Relaxed crystal structures

MgSb2O6 (P42/mnm), relaxed in r2SCANh:
{"group": "P4_2/mnm", "cell": {"a": 4.651, "c": 9.225}, "sites": [["Mg", "2a", 0, 0, 0], ["Sb", "4e", 0, 0, 0.3323], ["O", "4f", 0.3105, 0.3105, 0], ["O", "8j", 0.3012, 0.3012, 0.3276]]}

CaW2O6 (Cmcm), no spin, relaxed in r2SCANh:
{"group": "Cmcm", "cell": {"a": 5.473, "b": 11.386, "c": 7.606}, "sites": [["Ca", "4c", 0, 0.0223, 0.25], ["W", "8f", 0, 0.3627, 0.0011], ["O", "4c", 0, 0.3674, 0.25], ["O", "4c", 0, 0.6306, 0.25], ["O", "8d", 0.25, 0.25, 0], ["O", "8e", 0.2569, 0, 0]]}
